Relaxed structures from a DFT study of Sb on Ge's site at the 30° Shockley partial in Ge (Fd-3m)

They can include metastable forms and reference structures, such as a clean host or a free molecule. Learned potentials proposed many of the starting structures, and made any amorphous part.

The defect in the dipole's cell (Ge575Sb, charge -1), relaxed in r2SCAN:
576
Lattice="21.4749 -19.7064 0.976 20.3655 19.7064 -0.8394 0 0 16.0607" pbc="T T T"
Ge 12.515 9.418 -0.334
Ge 28.77 10.257 -0.279
Ge 17.224 6.143 -0.156
Ge 26.491 6.966 -0.192
Ge 26.472 9.415 -0.197
Ge 14.855 10.23 -0.207
Ge 14.887 12.7 -0.186
Ge 21.94 2.861 -0.051
Ge 17.279 3.685 -0.086
Ge 24.242 3.688 -0.082
Ge 24.186 6.141 -0.135
Ge 19.545 6.959 -0.129
Ge 19.528 9.417 -0.142
Ge 21.846 10.235 -0.14
Ge 21.857 12.692 -0.109
Ge 17.226 13.512 -0.116
Ge 24.171 13.515 -0.139
Ge 24.211 15.971 -0.07
Ge 17.297 15.973 -0.031
Ge 19.632 16.809 -0.011
Ge 19.743 -0.416 0.087
Ge 15.199 0.405 0.08
Ge 22.04 0.406 0.061
Ge 12.934 -0.43 0.165
Ge 12.97 -2.899 0.293
Ge 26.883 -2.864 0.252
Ge 29.317 -6.961 0.417
Ge 31.623 -3.627 0.441
Ge 10.747 -6.299 0.462
Ge 31.653 -6.117 0.53
Ge 10.742 -3.893 0.463
Ge 8.411 -7.02 0.586
Ge 6.145 -2.894 0.706
Ge 34.024 -3.018 0.873
Ge 6.204 -0.411 0.878
Ge 3.949 0.428 0.977
Ge 41.303 -0.425 1.114
Ge 39.021 0.429 1.174
Ge 4.231 2.886 1.192
Sb 34.254 -0.383 1.323
Ge 6.598 3.686 1.272
Ge 6.646 6.152 1.364
Ge 34.562 3.769 1.497
Ge 34.585 6.213 1.538
Ge 8.995 6.937 1.581
Ge 11.345 10.262 1.648
Ge 32.242 3.046 1.723
Ge 29.953 7.017 1.672
Ge 29.942 9.455 1.697
Ge 9.6 -0.651 1.799
Ge 11.436 2.808 1.758
Ge 13.754 3.668 1.844
Ge 13.711 6.133 1.754
Ge 27.663 6.16 1.802
Ge 16.039 6.957 1.836
Ge 16.032 9.42 1.815
Ge 25.314 10.229 1.821
Ge 25.316 12.678 1.847
Ge 18.458 2.862 1.944
Ge 25.414 2.868 1.924
Ge 20.769 3.681 1.946
Ge 27.705 3.707 1.855
Ge 20.712 6.137 1.887
Ge 23.024 6.957 1.874
Ge 23.003 9.411 1.863
Ge 18.36 10.235 1.864
Ge 18.381 12.696 1.895
Ge 20.706 13.518 1.909
Ge 30.041 -0.412 2.002
Ge 25.547 0.412 2.011
Ge 20.762 15.976 1.988
Ge 23.083 16.808 1.964
Ge 16.285 -0.419 2.14
Ge 23.247 -0.417 2.056
Ge 11.749 0.384 2.147
Ge 18.584 0.409 2.094
Ge 18.768 -16.806 2.189
Ge 21.092 -15.983 2.166
Ge 21.139 -13.524 2.243
Ge 21.065 -3.69 2.203
Ge 16.42 -2.875 2.227
Ge 23.376 -2.871 2.205
Ge 16.527 -12.682 2.306
Ge 23.465 -12.708 2.259
Ge 16.524 -10.232 2.331
Ge 23.48 -10.246 2.289
Ge 18.837 -9.417 2.289
Ge 25.808 -9.434 2.338
Ge 18.812 -6.963 2.277
Ge 25.796 -6.97 2.316
Ge 14.173 -6.163 2.35
Ge 21.125 -6.146 2.264
Ge 14.128 -3.71 2.297
Ge 28.076 -3.682 2.303
Ge 28.124 -6.148 2.399
Ge 9.583 -3.007 2.437
Ge 30.397 -2.829 2.397
Ge 30.491 -10.284 2.508
Ge 11.895 -9.455 2.457
Ge 11.882 -7.017 2.482
Ge 32.114 0.723 2.452
Ge 32.84 -6.96 2.577
Ge 7.256 -6.216 2.614
Ge 7.28 -3.778 2.659
Ge 35.195 -6.186 2.795
Ge 7.575 0.377 2.801
Ge 35.261 -3.721 2.905
Ge 37.621 -2.902 2.961
Ge 2.836 -0.427 2.979
Ge 0.553 0.419 3.04
Ge 37.924 -0.445 3.179
Ge 7.799 2.826 3.26
Ge 35.702 0.463 3.397
Ge 35.706 2.94 3.468
Ge 10.174 6.076 3.624
Ge 33.428 7.019 3.568
Ge 10.169 3.581 3.694
Ge 31.086 3.908 3.709
Ge 31.087 6.312 3.698
Ge 12.509 6.934 3.735
Ge 12.516 9.418 3.684
Ge 28.787 10.24 3.736
Ge 26.502 6.972 3.821
Ge 26.478 9.421 3.817
Ge 14.853 10.233 3.813
Ge 14.881 12.704 3.843
Ge 14.95 2.853 3.894
Ge 28.861 2.895 3.859
Ge 17.272 3.678 3.932
Ge 24.25 3.685 3.932
Ge 17.217 6.138 3.861
Ge 24.197 6.141 3.877
Ge 19.539 6.956 3.887
Ge 19.527 9.415 3.873
Ge 21.846 10.236 3.875
Ge 21.864 12.694 3.903
Ge 17.219 13.517 3.907
Ge 24.182 13.515 3.873
Ge 24.232 15.974 3.94
Ge 28.884 0.423 3.996
Ge 21.948 2.863 3.962
Ge 17.28 15.979 3.998
Ge 19.616 16.808 4.012
Ge 19.792 -0.414 4.089
Ge 26.622 -0.416 4.076
Ge 15.072 0.402 4.129
Ge 22.09 0.409 4.063
Ge 22.221 -16.817 4.165
Ge 17.651 -15.962 4.226
Ge 24.559 -15.988 4.186
Ge 17.592 -3.694 4.233
Ge 24.554 -3.695 4.236
Ge 19.894 -2.869 4.201
Ge 12.766 -0.457 4.243
Ge 17.676 -13.507 4.294
Ge 24.619 -13.527 4.269
Ge 19.992 -12.694 4.263
Ge 26.958 -12.717 4.337
Ge 19.995 -10.238 4.292
Ge 15.367 -9.418 4.35
Ge 22.314 -9.424 4.294
Ge 15.345 -6.969 4.344
Ge 22.292 -6.966 4.28
Ge 24.613 -6.153 4.308
Ge 17.65 -6.147 4.287
Ge 12.972 -2.902 4.316
Ge 26.868 -2.864 4.275
Ge 13.069 -10.258 4.43
Ge 26.984 -10.247 4.359
Ge 29.332 -6.952 4.433
Ge 29.323 -9.435 4.487
Ge 10.7 -6.17 4.487
Ge 31.671 -6.099 4.544
Ge 10.684 -3.708 4.495
Ge 31.685 -3.606 4.466
Ge 8.408 -7.02 4.603
Ge 6.189 -2.924 4.711
Ge 6.403 -0.459 4.824
Ge 34.071 -2.866 4.896
Ge 4.102 0.409 4.941
Ge 32.293 0.654 4.993
Ge 41.241 -0.427 5.175
Ge 4.255 2.877 5.196
Ge 34.43 -0.429 5.287
Ge 38.957 0.418 5.255
Ge 6.613 3.678 5.267
Ge 6.656 6.148 5.368
Ge 34.58 3.802 5.497
Ge 32.286 3.016 5.616
Ge 34.59 6.235 5.555
Ge 9.002 6.938 5.591
Ge 29.946 7.029 5.746
Ge 29.94 9.463 5.742
Ge 11.345 10.268 5.663
Ge 11.405 2.791 5.788
Ge 13.701 6.121 5.774
Ge 27.657 6.162 5.825
Ge 16.031 9.412 5.829
Ge 25.312 10.226 5.837
Ge 30.235 -0.375 5.924
Ge 25.408 2.87 5.949
Ge 13.736 3.65 5.865
Ge 27.698 3.71 5.866
Ge 20.715 6.137 5.899
Ge 16.033 6.948 5.853
Ge 23.026 6.956 5.885
Ge 23.002 9.409 5.876
Ge 18.36 10.231 5.878
Ge 18.386 12.692 5.906
Ge 25.31 12.674 5.868
Ge 20.711 13.516 5.921
Ge 18.464 2.863 5.955
Ge 20.773 3.682 5.959
Ge 20.771 15.975 5.995
Ge 23.094 16.809 5.969
Ge 16.323 -0.421 6.104
Ge 23.217 -0.418 6.107
Ge 18.612 0.409 6.075
Ge 25.504 0.414 6.082
Ge 18.758 -16.814 6.217
Ge 21.082 -15.982 6.189
Ge 21.061 -3.69 6.222
Ge 16.425 -2.876 6.233
Ge 23.37 -2.872 6.224
Ge 21.135 -13.523 6.263
Ge 16.533 -12.674 6.318
Ge 23.46 -12.702 6.278
Ge 16.527 -10.227 6.347
Ge 23.48 -10.241 6.305
Ge 18.838 -9.414 6.307
Ge 18.811 -6.961 6.298
Ge 25.804 -6.961 6.33
Ge 21.123 -6.145 6.283
Ge 14.135 -3.713 6.318
Ge 28.098 -3.663 6.315
Ge 11.578 0.36 6.27
Ge 11.895 -9.46 6.444
Ge 25.811 -9.427 6.355
Ge 11.887 -7.024 6.444
Ge 14.178 -6.165 6.358
Ge 28.136 -6.134 6.409
Ge 30.43 -2.806 6.395
Ge 30.493 -10.283 6.522
Ge 32.838 -6.953 6.595
Ge 7.249 -6.222 6.635
Ge 9.55 -2.996 6.587
Ge 7.257 -3.786 6.707
Ge 35.183 -6.162 6.814
Ge 35.235 -3.69 6.919
Ge 2.906 -0.424 6.935
Ge 7.391 0.414 6.926
Ge 37.593 -2.887 6.988
Ge 0.622 0.419 7.01
Ge 37.748 -0.418 7.24
Ge 9.53 -0.645 7.262
Ge 7.764 2.848 7.293
Ge 35.448 0.458 7.369
Ge 35.659 2.923 7.479
Ge 10.166 6.081 7.643
Ge 33.427 7.026 7.587
Ge 10.151 3.589 7.716
Ge 31.145 3.716 7.703
Ge 31.135 6.176 7.702
Ge 12.516 9.419 7.697
Ge 12.504 6.936 7.75
Ge 26.49 6.966 7.839
Ge 26.471 9.415 7.833
Ge 14.855 10.233 7.823
Ge 28.769 10.259 7.754
Ge 14.886 12.703 7.843
Ge 29.058 0.453 7.948
Ge 14.966 2.852 7.905
Ge 28.861 2.899 7.868
Ge 17.28 3.684 7.944
Ge 24.241 3.688 7.95
Ge 17.225 6.142 7.874
Ge 24.186 6.142 7.895
Ge 19.546 6.958 7.901
Ge 19.529 9.416 7.888
Ge 21.847 10.234 7.89
Ge 21.858 12.692 7.921
Ge 17.224 13.517 7.913
Ge 24.172 13.514 7.891
Ge 21.94 2.861 7.979
Ge 17.292 15.978 7.996
Ge 24.212 15.971 7.96
Ge 19.63 16.809 8.018
Ge 19.742 -0.416 8.118
Ge 26.755 -0.411 8.056
Ge 15.199 0.405 8.11
Ge 22.039 0.406 8.093
Ge 22.237 -16.816 8.173
Ge 17.617 -15.978 8.245
Ge 24.573 -15.989 8.19
Ge 24.562 -3.688 8.248
Ge 19.885 -2.87 8.219
Ge 12.935 -0.43 8.195
Ge 17.662 -13.519 8.311
Ge 24.626 -13.528 8.277
Ge 19.981 -12.7 8.28
Ge 26.966 -12.723 8.347
Ge 19.994 -10.242 8.308
Ge 22.314 -9.424 8.31
Ge 22.297 -6.965 8.294
Ge 17.639 -6.146 8.305
Ge 24.619 -6.148 8.321
Ge 17.584 -3.691 8.25
Ge 12.97 -2.899 8.323
Ge 26.883 -2.864 8.285
Ge 26.986 -10.252 8.372
Ge 13.049 -10.236 8.45
Ge 15.361 -9.423 8.367
Ge 15.334 -6.974 8.362
Ge 29.328 -6.95 8.449
Ge 29.323 -9.434 8.501
Ge 10.747 -6.299 8.492
Ge 10.742 -3.893 8.492
Ge 31.67 -3.596 8.487
Ge 8.411 -7.018 8.617
Ge 31.663 -6.091 8.561
Ge 6.146 -2.895 8.736
Ge 34.039 -2.837 8.922
Ge 6.207 -0.411 8.907
Ge 3.952 0.429 9.005
Ge 41.302 -0.426 9.14
Ge 39.018 0.42 9.2
Ge 4.233 2.886 9.223
Ge 6.599 3.687 9.302
Ge 34.261 -0.385 9.375
Ge 6.647 6.153 9.394
Ge 34.559 3.778 9.527
Ge 34.583 6.216 9.57
Ge 8.996 6.939 9.611
Ge 29.952 7.019 9.707
Ge 29.942 9.456 9.729
Ge 11.346 10.266 9.676
Ge 9.601 -0.652 9.829
Ge 11.436 2.808 9.788
Ge 32.256 3.005 9.751
Ge 13.712 6.132 9.783
Ge 27.663 6.16 9.833
Ge 16.033 9.419 9.842
Ge 13.754 3.668 9.873
Ge 27.705 3.707 9.886
Ge 20.712 6.137 9.918
Ge 16.04 6.955 9.865
Ge 23.024 6.957 9.905
Ge 23.003 9.411 9.894
Ge 18.36 10.236 9.893
Ge 25.314 10.23 9.852
Ge 18.381 12.697 9.921
Ge 25.316 12.678 9.877
Ge 20.706 13.517 9.938
Ge 30.085 -0.393 10.035
Ge 25.545 0.413 10.044
Ge 18.458 2.862 9.974
Ge 25.414 2.868 9.955
Ge 20.769 3.682 9.977
Ge 20.763 15.976 10.015
Ge 23.083 16.808 9.993
Ge 23.246 -0.417 10.088
Ge 18.584 0.409 10.125
Ge 18.768 -16.815 10.219
Ge 21.089 -15.984 10.196
Ge 21.064 -3.689 10.233
Ge 23.374 -2.871 10.235
Ge 16.285 -0.419 10.171
Ge 11.75 0.384 10.177
Ge 21.139 -13.525 10.273
Ge 16.525 -12.682 10.336
Ge 23.465 -12.707 10.289
Ge 23.48 -10.247 10.319
Ge 18.836 -9.417 10.319
Ge 18.812 -6.963 10.308
Ge 25.797 -6.969 10.346
Ge 21.125 -6.145 10.294
Ge 14.128 -3.71 10.328
Ge 28.08 -3.68 10.334
Ge 16.42 -2.874 10.257
Ge 16.525 -10.233 10.361
Ge 25.808 -9.433 10.368
Ge 14.172 -6.162 10.38
Ge 28.125 -6.145 10.428
Ge 30.396 -2.818 10.418
Ge 32.234 0.646 10.378
Ge 30.492 -10.282 10.537
Ge 11.893 -9.452 10.488
Ge 11.881 -7.015 10.513
Ge 9.584 -3.008 10.468
Ge 32.843 -6.955 10.602
Ge 7.256 -6.215 10.645
Ge 7.28 -3.777 10.689
Ge 35.193 -6.169 10.815
Ge 7.575 0.376 10.832
Ge 35.25 -3.702 10.901
Ge 37.615 -2.897 10.989
Ge 2.841 -0.427 11.005
Ge 0.559 0.419 11.062
Ge 37.901 -0.439 11.197
Ge 35.648 0.411 11.278
Ge 7.799 2.826 11.29
Ge 35.701 2.893 11.474
Ge 33.425 7.022 11.595
Ge 10.169 3.581 11.723
Ge 31.094 3.889 11.724
Ge 10.174 6.076 11.654
Ge 31.09 6.296 11.723
Ge 12.516 9.418 11.711
Ge 12.509 6.934 11.763
Ge 26.477 9.422 11.847
Ge 14.854 10.232 11.837
Ge 28.786 10.241 11.767
Ge 14.95 2.854 11.925
Ge 28.865 2.894 11.888
Ge 17.217 6.138 11.891
Ge 24.197 6.141 11.908
Ge 19.539 6.956 11.918
Ge 26.501 6.972 11.851
Ge 19.527 9.415 11.902
Ge 21.846 10.236 11.905
Ge 14.882 12.702 11.856
Ge 21.864 12.694 11.933
Ge 17.219 13.515 11.934
Ge 24.181 13.515 11.903
Ge 28.898 0.425 12.015
Ge 21.948 2.863 11.992
Ge 17.272 3.678 11.962
Ge 24.249 3.686 11.962
Ge 17.282 15.976 12.016
Ge 24.231 15.974 11.97
Ge 19.617 16.807 12.039
Ge 19.792 -0.414 12.12
Ge 26.634 -0.414 12.102
Ge 22.089 0.409 12.094
Ge 22.222 -16.817 12.193
Ge 17.636 -15.975 12.249
Ge 24.56 -15.988 12.216
Ge 19.894 -2.869 12.232
Ge 15.072 0.402 12.16
Ge 17.672 -13.518 12.321
Ge 24.619 -13.527 12.299
Ge 19.987 -12.699 12.291
Ge 19.993 -10.241 12.322
Ge 22.312 -9.426 12.323
Ge 22.291 -6.968 12.31
Ge 24.612 -6.154 12.337
Ge 17.65 -6.147 12.317
Ge 17.592 -3.694 12.263
Ge 24.552 -3.696 12.265
Ge 12.972 -2.902 12.347
Ge 26.865 -2.863 12.3
Ge 12.766 -0.457 12.274
Ge 26.958 -12.717 12.367
Ge 26.984 -10.248 12.388
Ge 15.367 -9.418 12.379
Ge 15.345 -6.969 12.374
Ge 13.067 -10.255 12.461
Ge 29.323 -9.435 12.517
Ge 29.332 -6.953 12.461
Ge 10.699 -6.17 12.519
Ge 10.684 -3.708 12.526
Ge 31.683 -3.606 12.485
Ge 8.407 -7.019 12.634
Ge 31.67 -6.098 12.569
Ge 6.188 -2.923 12.742
Ge 34.074 -2.872 12.906
Ge 6.402 -0.459 12.855
Ge 32.303 0.642 12.947
Ge 4.1 0.408 12.972
Ge 34.441 -0.433 13.232
Ge 41.249 -0.428 13.195
Ge 4.254 2.877 13.226
Ge 38.97 0.419 13.254
Ge 6.613 3.677 13.298
Ge 6.656 6.147 13.398
Ge 34.579 3.795 13.495
Ge 32.291 2.992 13.629
Ge 34.59 6.23 13.575
Ge 9.001 6.936 13.621
Ge 11.345 10.263 13.691
Ge 11.404 2.792 13.819
Ge 13.7 6.121 13.804
Ge 29.948 7.023 13.768
Ge 29.942 9.459 13.77
Ge 30.256 -0.37 13.937
Ge 13.736 3.651 13.895
Ge 27.698 3.71 13.891
Ge 20.714 6.138 13.93
Ge 27.657 6.162 13.854
Ge 16.032 6.948 13.882
Ge 23.026 6.956 13.915
Ge 16.03 9.414 13.857
Ge 23.002 9.41 13.907
Ge 18.359 10.23 13.908
Ge 25.312 10.226 13.867
Ge 18.385 12.692 13.934
Ge 25.31 12.675 13.899
Ge 18.463 2.863 13.986
Ge 25.409 2.869 13.978
Ge 20.772 3.682 13.989
Ge 20.711 13.516 13.951
Ge 20.771 15.975 14.024
Ge 23.094 16.809 13.999
Ge 16.323 -0.421 14.135
Ge 23.22 -0.418 14.135
Ge 18.612 0.41 14.106
Ge 25.509 0.414 14.106
Ge 18.759 -16.814 14.237
Ge 21.083 -15.982 14.217
Ge 21.134 -13.523 14.291
Ge 16.532 -12.676 14.343
Ge 23.46 -12.702 14.307
Ge 23.48 -10.242 14.334
Ge 18.838 -9.415 14.336
Ge 18.811 -6.961 14.327
Ge 21.123 -6.146 14.312
Ge 14.135 -3.713 14.349
Ge 21.061 -3.69 14.252
Ge 28.091 -3.666 14.339
Ge 16.425 -2.876 14.264
Ge 23.37 -2.872 14.254
Ge 11.577 0.36 14.301
Ge 16.527 -10.229 14.375
Ge 25.81 -9.428 14.384
Ge 25.802 -6.963 14.359
Ge 14.178 -6.166 14.388
Ge 28.134 -6.137 14.437
Ge 30.419 -2.804 14.405
Ge 11.895 -9.46 14.475
Ge 11.887 -7.024 14.476
Ge 30.492 -10.285 14.552
Ge 32.835 -6.958 14.62
Ge 9.55 -2.996 14.617
Ge 7.248 -6.221 14.666
Ge 7.256 -3.785 14.738
Ge 35.188 -6.183 14.835
Ge 35.252 -3.716 14.906
Ge 37.605 -2.9 15.016
Ge 2.904 -0.424 14.966
Ge 0.618 0.418 15.038
Ge 7.39 0.414 14.957
Ge 35.545 0.503 15.229
Ge 9.529 -0.645 15.293
Ge 37.807 -0.434 15.253
Ge 7.763 2.847 15.324
Ge 35.667 2.958 15.49
Ge 33.43 7.018 15.61
Ge 10.151 3.589 15.747
Ge 31.145 3.71 15.712
Ge 10.165 6.081 15.674
Ge 31.137 6.173 15.726
Ge 12.503 6.936 15.781
Ge 14.965 2.853 15.936
Ge 28.859 2.9 15.895
Ge 29.062 0.455 15.959
Ge 26.758 -0.411 16.081
Ge 22.236 -16.817 16.201
Ge 24.572 -15.991 16.221
Ge 19.886 -2.87 16.249
Ge 17.631 -15.968 16.268
Ge 17.666 -13.511 16.339
Ge 24.624 -13.53 16.307
Ge 19.985 -12.697 16.309
Ge 19.995 -10.24 16.337
Ge 22.315 -9.423 16.34
Ge 22.298 -6.964 16.324
Ge 17.639 -6.147 16.335
Ge 17.584 -3.692 16.281
Ge 24.561 -3.688 16.277
Ge 26.964 -12.727 16.377
Ge 26.982 -10.256 16.402
Ge 15.361 -9.424 16.396
Ge 15.334 -6.975 16.392
Ge 24.62 -6.148 16.351
Ge 13.051 -10.241 16.479
Ge 29.319 -9.443 16.531
